Relaxed structures: P-4m2 CdZnTe2(100) [zincblende (110)] on I-42d CuGaSe2(110)

3 cells of CdZnTe2(100) on 2 of CuGaSe2(110), with [011] along [1-10]; the film is strained by +2.4% and +0.5% in the plane and −0.9% along its normal. The learned potential PET-MAD placed the film on the substrate, for up to three pairs of terminations. DFT then relaxed up to 6 Å on each side of the interface, with the rest of the substrate held and the rest of the film rigid, and the same atoms of each slab alone.

The strained slab of P-4m2 CdZnTe2(100) [zincblende (110)] alone (15 Cd, 30 Te and 15 Zn atoms), relaxed in r2SCAN+rVV10:
60
Lattice="4.6083 6.4309 0 -8.9742 6.4309 0 0 0 33.6" pbc="T T F"
Te -0.983 2.322 6.764
Te -5.429 8.753 6.765
Te -0.903 8.753 6.765
Cd -7.694 7.345 7.475
Cd -3.167 7.345 7.477
Cd 1.361 7.345 7.476
Zn -0.967 3.642 9.023
Zn -5.413 10.074 9.024
Zn -0.885 10.073 9.024
Te -3.224 5.097 9.089
Te 1.303 5.097 9.088
Te -3.142 11.528 9.088
Te -0.975 2.153 11.254
Cd -7.687 6.874 11.301
Cd -3.16 6.875 11.302
Cd 1.369 6.874 11.301
Te -5.424 8.582 11.254
Te -0.895 8.582 11.255
Zn -0.963 3.633 13.46
Te -3.218 5.081 13.459
Te 1.31 5.081 13.459
Zn -5.41 10.064 13.46
Zn -0.882 10.064 13.46
Te -3.137 11.512 13.459
Te -0.984 2.132 15.654
Cd -7.701 6.856 15.656
Cd -3.173 6.856 15.656
Cd 1.354 6.856 15.656
Te -5.43 8.563 15.654
Te -0.903 8.563 15.654
Te -3.218 5.081 17.849
Te 1.31 5.081 17.849
Te -3.137 11.512 17.849
Zn -0.963 3.633 17.85
Zn -5.41 10.064 17.85
Zn -0.882 10.064 17.85
Te -0.984 2.132 20.044
Cd -7.701 6.856 20.046
Cd -3.173 6.856 20.046
Cd 1.354 6.856 20.046
Te -5.43 8.563 20.044
Te -0.903 8.563 20.044
Zn -0.963 3.633 22.241
Te -3.218 5.081 22.24
Te 1.31 5.081 22.24
Zn -5.41 10.064 22.241
Zn -0.882 10.064 22.241
Te -3.137 11.512 22.24
Te -0.984 2.071 24.381
Te -5.431 8.502 24.381
Te -0.904 8.502 24.381
Cd -7.702 6.782 24.531
Cd -3.174 6.782 24.531
Cd 1.353 6.782 24.531
Zn -5.477 4.055 26.07
Zn -0.95 4.055 26.07
Zn -5.396 10.486 26.07
Te -3.213 5.157 26.836
Te 1.314 5.157 26.836
Te -3.132 11.588 26.836

The interface (15 Cd, 24 Cu, 24 Ga, 48 Se, 30 Te and 15 Zn atoms), relaxed in r2SCAN+rVV10:
156
Lattice="4.6083 6.4309 0 -8.9742 6.4309 0 0 0 57.6" pbc="T T F"
Se -3.401 2.473 6.612
Se -5.584 8.904 6.612
Se -7.938 5.701 6.954
Se -1.146 5.7 6.954
Ga -5.898 6.819 7.533
Ga 0.893 6.819 7.533
Cu -1.494 3.41 7.558
Cu -3.676 9.841 7.558
Cu -6.474 9.459 8.754
Cu 0.317 9.459 8.754
Se 0.098 2.423 8.967
Se -4.485 5.522 8.963
Se 2.306 5.522 8.963
Ga -2.25 6.434 8.952
Ga 4.541 6.435 8.952
Se -2.085 8.853 8.967
Ga -1.067 3.226 10.922
Se -7.863 5.647 10.942
Se -1.071 5.647 10.942
Cu -5.586 6.423 10.908
Cu 1.205 6.423 10.908
Se -5.537 8.832 10.898
Se 1.254 8.832 10.898
Ga -3.25 9.657 10.922
Cu 0 0 12.901
Se 0.021 2.399 12.916
Ga -4.487 3.215 12.901
Ga 2.304 3.215 12.901
Se -4.448 5.639 12.886
Se 2.343 5.639 12.886
Cu -2.183 6.431 12.901
Se -2.161 8.83 12.916
Se -3.356 2.424 14.894
Cu -1.091 3.215 14.879
Se -1.07 5.615 14.864
Ga -5.579 6.431 14.879
Ga 1.213 6.431 14.879
Se -5.539 8.855 14.894
Cu -3.274 9.646 14.879
Se -3.253 12.045 14.864
Se 0.039 2.424 16.841
Se -2.144 8.855 16.841
Ga 0 0 16.857
Cu -4.487 3.215 16.857
Cu 2.304 3.215 16.857
Se -4.466 5.615 16.872
Se 2.326 5.615 16.872
Ga -2.183 6.431 16.857
Ga -1.091 3.215 18.835
Se -7.843 5.639 18.85
Se -1.052 5.639 18.85
Cu -5.579 6.431 18.835
Cu 1.213 6.431 18.835
Se -5.557 8.83 18.819
Se 1.234 8.83 18.819
Ga -3.274 9.646 18.835
Cu 0 0 20.812
Se 0.021 2.399 20.828
Ga -4.487 3.215 20.812
Ga 2.304 3.215 20.812
Se -4.448 5.639 20.797
Se 2.343 5.639 20.797
Cu -2.183 6.431 20.812
Se -2.161 8.83 20.828
Se -3.356 2.424 22.806
Cu -1.091 3.215 22.79
Se -1.07 5.615 22.775
Ga -5.579 6.431 22.79
Ga 1.213 6.431 22.79
Se -5.539 8.855 22.806
Cu -3.274 9.646 22.79
Se -3.253 12.045 22.775
Se 0.012 2.445 24.699
Cu 2.264 3.227 24.743
Se -2.085 8.863 24.676
Ga 0.009 0.033 24.759
Cu -4.421 3.201 24.845
Se -4.429 5.605 24.815
Se 2.331 5.619 24.828
Ga -2.16 6.449 24.765
Ga -3.353 9.692 26.542
Se -5.567 8.747 26.649
Ga -1.085 3.255 26.703
Se -7.73 5.665 26.695
Se -1.056 5.685 26.793
Se 1.244 8.749 26.825
Cu 1.313 6.349 26.928
Cu -5.314 6.347 26.975
Cu -2.779 6.547 28.245
Cu 4.314 6.609 28.195
Se 0.074 2.48 28.615
Se -2.458 8.908 28.573
Ga -6.598 9.604 28.658
Ga -0.082 9.402 28.776
Se 2.381 5.549 28.953
Se -4.617 5.381 29.098
Zn -3.194 6.746 30.803
Te -5.465 8.384 30.921
Te -0.393 7.894 31.014
Zn 1.77 6.368 31.241
Te -0.899 1.601 31.588
Zn -7.551 7.061 31.79
Te -3.012 5.338 33.155
Cd -0.426 9.78 33.154
Cd -5.153 9.938 33.297
Te -2.762 11.44 33.362
Cd -0.863 3.534 33.531
Te 1.497 5.037 33.473
Zn -7.441 6.626 35.51
Zn -2.945 6.682 35.489
Zn 1.587 6.679 35.545
Te -5.196 8.122 35.476
Te -0.651 8.137 35.467
Te -0.745 1.633 35.616
Cd -0.697 3.447 37.71
Te -2.954 5.153 37.709
Te 1.574 5.153 37.709
Cd -5.143 9.878 37.71
Cd -0.616 9.878 37.71
Te -2.873 11.584 37.709
Te -0.742 1.671 39.904
Zn -7.461 6.655 39.905
Zn -2.933 6.655 39.905
Zn 1.594 6.655 39.905
Te -5.188 8.102 39.904
Te -0.661 8.102 39.904
Cd -0.697 3.447 42.101
Te -2.954 5.153 42.099
Te 1.574 5.153 42.099
Cd -5.143 9.878 42.101
Cd -0.616 9.878 42.101
Te -2.873 11.584 42.099
Te -0.742 1.671 44.294
Zn -7.461 6.655 44.295
Zn -2.933 6.655 44.295
Zn 1.594 6.655 44.295
Te -5.188 8.102 44.294
Te -0.661 8.102 44.294
Cd -0.697 3.447 46.491
Te -2.954 5.153 46.489
Te 1.574 5.153 46.489
Cd -5.143 9.878 46.491
Cd -0.616 9.878 46.491
Te -2.873 11.584 46.489
Te -0.751 1.656 48.681
Zn -7.47 6.627 48.725
Zn -2.943 6.627 48.725
Zn 1.585 6.627 48.725
Te -5.198 8.087 48.681
Te -0.67 8.087 48.681
Cd -5.216 3.907 50.291
Cd -0.688 3.907 50.291
Cd -5.135 10.338 50.291
Te -2.951 5.319 50.993
Te 1.576 5.319 50.993
Te -2.871 11.75 50.993

The strained slab of P-4m2 CdZnTe2(100) [zincblende (110)] alone (15 Cd, 30 Te and 15 Zn atoms), relaxed in r2SCAN+rVV10:
60
Lattice="4.6083 6.4309 0 -8.9742 6.4309 0 0 0 33.6" pbc="T T F"
Te -0.724 1.776 6.764
Te -5.17 8.205 6.763
Te -0.642 8.206 6.763
Zn -7.438 7.113 7.541
Zn -2.908 7.112 7.54
Zn 1.619 7.113 7.542
Cd -0.678 3.426 9.05
Cd -5.125 9.857 9.049
Cd -0.597 9.857 9.049
Te -2.938 5.133 9.233
Te 1.589 5.132 9.235
Te -2.856 11.563 9.234
Te -0.729 1.701 11.331
Te -5.175 8.131 11.33
Te -0.648 8.132 11.33
Zn -7.445 6.682 11.399
Zn -2.918 6.681 11.399
Zn 1.609 6.682 11.399
Cd -0.68 3.444 13.554
Te -2.937 5.151 13.553
Te 1.59 5.151 13.553
Cd -5.127 9.875 13.554
Cd -0.599 9.875 13.554
Te -2.856 11.582 13.553
Te -0.725 1.669 15.748
Zn -7.444 6.652 15.749
Zn -2.916 6.652 15.749
Zn 1.611 6.652 15.749
Te -5.171 8.1 15.748
Te -0.644 8.1 15.748
Cd -0.68 3.444 17.945
Te -2.937 5.151 17.943
Te 1.59 5.151 17.943
Cd -5.127 9.875 17.945
Cd -0.599 9.875 17.945
Te -2.856 11.582 17.943
Te -0.725 1.669 20.139
Zn -7.444 6.652 20.139
Zn -2.916 6.652 20.139
Zn 1.611 6.652 20.139
Te -5.171 8.1 20.139
Te -0.644 8.1 20.139
Cd -0.68 3.444 22.335
Te -2.937 5.151 22.333
Te 1.59 5.151 22.333
Cd -5.127 9.875 22.335
Cd -0.599 9.875 22.335
Te -2.856 11.582 22.333
Te -0.735 1.653 24.525
Te -5.181 8.084 24.525
Te -0.654 8.084 24.525
Zn -7.454 6.624 24.57
Zn -2.926 6.624 24.57
Zn 1.601 6.624 24.57
Cd -5.199 3.905 26.135
Cd -0.672 3.905 26.135
Cd -5.118 10.335 26.135
Te -2.935 5.317 26.837
Te 1.593 5.317 26.837
Te -2.854 11.748 26.837
